Relaxed point defects in Ga2W6N9 (P-62m)

Each is one defect in a periodic cell, named by the atoms that it adds and removes. Nearby atoms may have rearranged, and its site needn't be the most stable one. Unless it was free, the lattice is the bulk crystal's, which may come from another functional.

One interstitial He atom (Ga6HeN27W18), relaxed in r2SCAN with the lattice free:
52
Lattice="-7.4595 -4.3067 0 7.4595 -4.3067 0 0 0 10.1486" pbc="T T T"
W 0.851 -7.164 1.417
W -1.635 -5.763 1.416
W 3.338 -5.763 1.417
W -4.151 -4.31 1.417
W 0.823 -4.31 1.416
W 5.795 -4.31 1.416
W -1.635 -2.859 1.416
W 3.338 -2.858 1.416
W 0.851 -1.455 1.416
N -0.791 -7.225 2.66
N -3.277 -5.702 2.66
N 1.696 -5.699 2.66
N -5.842 -4.311 2.66
N -0.865 -4.31 2.658
N 4.106 -4.31 2.66
N -3.275 -2.92 2.66
N 1.695 -2.917 2.658
N -0.792 -1.397 2.658
Ga -2.466 -4.314 3.86
Ga 2.498 -4.302 3.86
Ga 0.006 -0.008 3.86
He -4.96 -2.875 5.068
Ga -2.466 -4.314 6.276
Ga 2.498 -4.302 6.276
Ga 0.006 -0.008 6.276
N -0.791 -7.225 7.475
N -3.277 -5.702 7.475
N 1.696 -5.699 7.475
N -5.842 -4.311 7.475
N -0.865 -4.31 7.477
N 4.106 -4.31 7.475
N -3.275 -2.92 7.475
N 1.695 -2.917 7.477
N -0.792 -1.397 7.477
W 0.851 -7.164 8.718
W -1.635 -5.763 8.719
W 3.338 -5.763 8.718
W -4.151 -4.31 8.718
W 0.823 -4.31 8.719
W 5.795 -4.31 8.719
W -1.635 -2.859 8.719
W 3.338 -2.858 8.719
W 0.851 -1.455 8.719
N -0.803 -7.203 10.142
N -3.29 -5.724 10.142
N 1.684 -5.724 10.142
N -5.815 -4.31 10.142
N -0.841 -4.311 10.142
N 4.131 -4.311 10.142
N -3.29 -2.897 10.142
N 1.683 -2.896 10.142
N -0.804 -1.417 10.142
